Relaxed structures: monolayer Sb2Te3 on ZrTe2

The learned potential PET-MAD placed the sheet on the contact. DFT then relaxed the sheet and the contact's outer planes.

The sheet on a slab of the contact (Sb28Te106Zr32), relaxed in r2SCAN+rVV10:
166
Lattice="-12.7899 -7.3843 0 4.2633 -14.7685 0 0 0 35.4585" pbc="T T F"
Te -3.286 -18.768 7.128
Te -7.283 -17.845 7.128
Te -0.355 -15.999 7.128
Te -4.352 -15.076 7.128
Te -8.349 -14.153 7.128
Te 2.576 -13.23 7.128
Te -1.421 -12.307 7.128
Te -5.418 -11.384 7.128
Te -9.415 -10.461 7.128
Te 1.51 -9.538 7.128
Te -2.487 -8.615 7.128
Te -6.484 -7.692 7.128
Te -10.481 -6.769 7.128
Te 0.444 -5.846 7.128
Te -3.553 -4.923 7.128
Te -0.622 -2.154 7.128
Zr -7.905 -19.999 8.909
Zr -4.974 -17.23 8.909
Zr -8.971 -16.307 8.909
Zr 1.954 -15.384 8.909
Zr -2.043 -14.461 8.909
Zr -6.04 -13.538 8.909
Zr -10.037 -12.615 8.909
Zr 0.888 -11.692 8.909
Zr -3.109 -10.769 8.909
Zr -7.106 -9.846 8.909
Zr -11.102 -8.923 8.909
Zr -0.178 -8 8.909
Zr -4.175 -7.077 8.909
Zr -8.171 -6.154 8.909
Zr -1.244 -4.307 8.909
Zr -5.24 -3.384 8.909
Te -5.596 -19.384 10.68
Te -2.665 -16.615 10.68
Te -6.661 -15.692 10.68
Te 0.266 -13.845 10.68
Te -3.73 -12.922 10.68
Te -7.727 -11.999 10.68
Te 3.197 -11.076 10.68
Te -0.799 -10.153 10.68
Te -4.796 -9.23 10.68
Te -8.793 -8.307 10.68
Te 2.132 -7.384 10.68
Te -1.865 -6.461 10.68
Te -5.862 -5.538 10.68
Te 1.066 -3.692 10.68
Te -2.931 -2.769 10.68
Te 0 0 10.68
Te -3.352 -18.826 13.846
Te -4.404 -15.106 13.835
Te -7.373 -17.888 13.871
Te -0.385 -16.054 13.851
Te -8.415 -14.181 13.886
Te 2.521 -13.274 13.893
Te -1.448 -12.326 13.878
Te -5.45 -11.392 13.879
Te -9.465 -10.493 13.906
Te 1.451 -9.573 13.914
Te -2.514 -8.645 13.913
Te -6.529 -7.729 13.89
Te -10.555 -6.816 13.891
Te 0.401 -5.898 13.923
Te -3.583 -4.988 13.887
Te -0.66 -2.217 13.902
Zr -5.082 -17.286 15.595
Zr -2.119 -14.534 15.598
Zr -6.116 -13.58 15.614
Zr -8.283 -6.212 15.642
Zr -5.338 -3.467 15.611
Zr -8.009 -20.064 15.665
Zr -9.062 -16.36 15.668
Zr 1.871 -15.464 15.65
Zr -10.113 -12.667 15.682
Zr 0.809 -11.76 15.68
Zr -3.176 -10.831 15.664
Zr -7.187 -9.891 15.665
Zr -11.191 -8.986 15.68
Zr -0.256 -8.063 15.714
Zr -4.263 -7.147 15.677
Zr -1.327 -4.382 15.688
Te -2.816 -16.714 17.343
Te -5.744 -19.447 17.404
Te -6.773 -15.759 17.381
Te 0.127 -13.974 17.407
Te -3.836 -13.036 17.383
Te -7.82 -12.083 17.425
Te -4.917 -9.329 17.449
Te -8.923 -8.384 17.448
Te -6.027 -5.623 17.409
Te -3.097 -2.885 17.41
Te -0.145 -0.096 17.449
Te 3.069 -11.157 17.454
Te -0.92 -10.265 17.471
Te 2.02 -7.46 17.468
Te -2.013 -6.562 17.472
Te 0.939 -3.784 17.464
Te -6.87 -9.173 20.949
Te -2.613 -9.164 20.931
Te 1.663 -9.209 20.941
Te -0.437 -5.467 20.941
Te -8.975 -20.262 20.963
Te -6.85 -16.612 20.996
Te -2.569 -16.548 21.017
Te -9.011 -12.89 20.967
Te -4.778 -12.869 20.989
Te -0.492 -12.847 20.972
Te -11.109 -9.161 20.951
Te -8.947 -5.5 20.979
Te -4.675 -5.456 20.966
Te -2.565 -1.744 20.98
Sb -8.967 -7.95 22.647
Sb -4.711 -7.942 22.646
Sb -0.468 -7.948 22.636
Sb -6.844 -19.03 22.687
Sb -9.006 -15.349 22.678
Sb -4.733 -15.334 22.714
Sb -0.455 -15.305 22.7
Sb -11.123 -11.647 22.652
Sb -6.872 -11.648 22.681
Sb -2.608 -11.626 22.669
Sb 1.664 -11.628 22.659
Sb -6.829 -4.25 22.695
Sb -2.573 -4.241 22.668
Sb -0.444 -0.545 22.656
Te -6.875 -14.104 24.646
Te -2.598 -14.083 24.649
Te -0.468 -10.402 24.631
Te -2.584 -6.709 24.633
Te 1.664 -6.722 24.636
Te -8.983 -17.809 24.654
Te -4.71 -17.8 24.659
Te 1.69 -14.09 24.686
Te -9 -10.404 24.695
Te -4.745 -10.395 24.652
Te -11.101 -6.724 24.713
Te -6.846 -6.716 24.675
Te -4.698 -3.01 24.66
Te -0.443 -3.013 24.69
Sb -9.005 -12.858 26.648
Sb -6.867 -9.174 26.646
Sb -2.598 -9.169 26.649
Sb -0.459 -5.467 26.65
Sb -8.968 -20.266 26.657
Sb -6.86 -16.574 26.665
Sb -2.577 -16.558 26.666
Sb -4.735 -12.857 26.653
Sb -0.446 -12.863 26.652
Sb -11.111 -9.171 26.655
Sb 1.667 -9.181 26.656
Sb -8.978 -5.501 26.658
Sb -4.714 -5.481 26.654
Sb -2.564 -1.779 26.657
Te -8.993 -15.347 28.343
Te -4.723 -15.325 28.341
Te -0.457 -15.314 28.349
Te -6.868 -11.644 28.346
Te -2.61 -11.629 28.336
Te 1.661 -11.633 28.348
Te -0.464 -7.957 28.338
Te -4.714 -7.938 28.343
Te -6.841 -19.015 28.359
Te -11.119 -11.656 28.358
Te -8.973 -7.938 28.367
Te -2.573 -4.254 28.35
Te -6.825 -4.238 28.351
Te -0.456 -0.554 28.37
